Relaxed structures: P3121 Te(10-10) on Fddd Sc2Se3(111)

6 cells of Te(10-10) on 2 of Sc2Se3(111), with [1-21-6] along [01-1]; the film is strained by +0.2% and −0.8% in the plane and +0.6% along its normal. The learned potential PET-MAD placed the film on the substrate, for up to three pairs of terminations. DFT then relaxed up to 6 Å on each side of the interface, with the rest of the substrate held and the rest of the film rigid, and the same atoms of each slab alone.

The strained slab of P3121 Te(10-10) alone (Te108), relaxed in r2SCAN+rVV10:
108
Lattice="-4.421 11.9215 0 -13.2901 0 0 0 0 35.84" pbc="T T F"
Te -13.355 1.259 7.184
Te -8.924 1.259 7.185
Te -4.495 1.259 7.185
Te -13.351 7.22 7.187
Te -8.921 7.22 7.187
Te -4.491 7.221 7.186
Te -10.625 3.274 8.13
Te -6.195 3.275 8.13
Te -1.765 3.274 8.129
Te -15.051 9.238 8.128
Te -10.621 9.237 8.128
Te -6.191 9.238 8.127
Te -13.296 5.264 9.188
Te -8.866 5.263 9.188
Te -4.435 5.264 9.188
Te -13.29 11.226 9.188
Te -8.862 11.226 9.188
Te -4.431 11.226 9.188
Te -11.077 1.362 11.068
Te -6.647 1.362 11.068
Te -2.217 1.361 11.068
Te -15.502 7.322 11.068
Te -11.073 7.322 11.067
Te -6.642 7.322 11.068
Te -12.825 3.367 12.087
Te -8.395 3.367 12.087
Te -3.965 3.367 12.087
Te -12.821 9.328 12.087
Te -8.39 9.328 12.087
Te -3.961 9.328 12.087
Te -11.076 5.356 13.113
Te -6.646 5.356 13.113
Te -2.216 5.356 13.113
Te -15.502 11.317 13.113
Te -11.072 11.317 13.113
Te -6.642 11.317 13.113
Te -13.282 1.377 14.952
Te -8.851 1.377 14.952
Te -4.421 1.377 14.952
Te -13.277 7.338 14.952
Te -8.847 7.338 14.952
Te -4.417 7.338 14.952
Te -10.61 3.367 15.979
Te -6.18 3.367 15.979
Te -1.75 3.367 15.979
Te -15.036 9.328 15.979
Te -10.606 9.328 15.979
Te -6.176 9.328 15.979
Te -13.291 5.356 17.004
Te -8.861 5.356 17.004
Te -4.431 5.356 17.004
Te -13.287 11.317 17.004
Te -8.857 11.317 17.004
Te -4.427 11.317 17.004
Te -11.066 1.377 18.843
Te -6.636 1.377 18.843
Te -2.207 1.377 18.843
Te -15.492 7.338 18.843
Te -11.062 7.338 18.843
Te -6.632 7.338 18.843
Te -12.825 3.367 19.87
Te -8.395 3.367 19.87
Te -3.965 3.367 19.87
Te -12.821 9.328 19.87
Te -8.39 9.328 19.87
Te -3.961 9.328 19.87
Te -11.076 5.356 20.895
Te -6.646 5.356 20.895
Te -2.216 5.356 20.895
Te -15.502 11.317 20.895
Te -11.072 11.317 20.895
Te -6.642 11.317 20.895
Te -13.282 1.377 22.734
Te -8.851 1.377 22.734
Te -4.421 1.377 22.734
Te -13.277 7.338 22.734
Te -8.847 7.338 22.734
Te -4.417 7.338 22.734
Te -10.61 3.367 23.761
Te -6.18 3.367 23.761
Te -1.75 3.367 23.761
Te -15.036 9.328 23.761
Te -10.606 9.328 23.761
Te -6.176 9.328 23.761
Te -13.297 5.375 24.777
Te -8.867 5.375 24.777
Te -4.437 5.375 24.777
Te -13.292 11.336 24.777
Te -8.862 11.336 24.777
Te -4.432 11.336 24.777
Te -11.089 1.489 26.685
Te -6.659 1.489 26.685
Te -2.229 1.489 26.685
Te -15.514 7.449 26.685
Te -11.084 7.449 26.685
Te -6.654 7.449 26.685
Te -12.838 3.474 27.791
Te -8.408 3.474 27.791
Te -3.978 3.474 27.791
Te -12.834 9.435 27.791
Te -8.404 9.435 27.791
Te -3.974 9.435 27.791
Te -11.149 5.488 28.71
Te -6.719 5.488 28.71
Te -2.289 5.488 28.71
Te -15.575 11.449 28.71
Te -11.145 11.449 28.71
Te -6.715 11.449 28.71
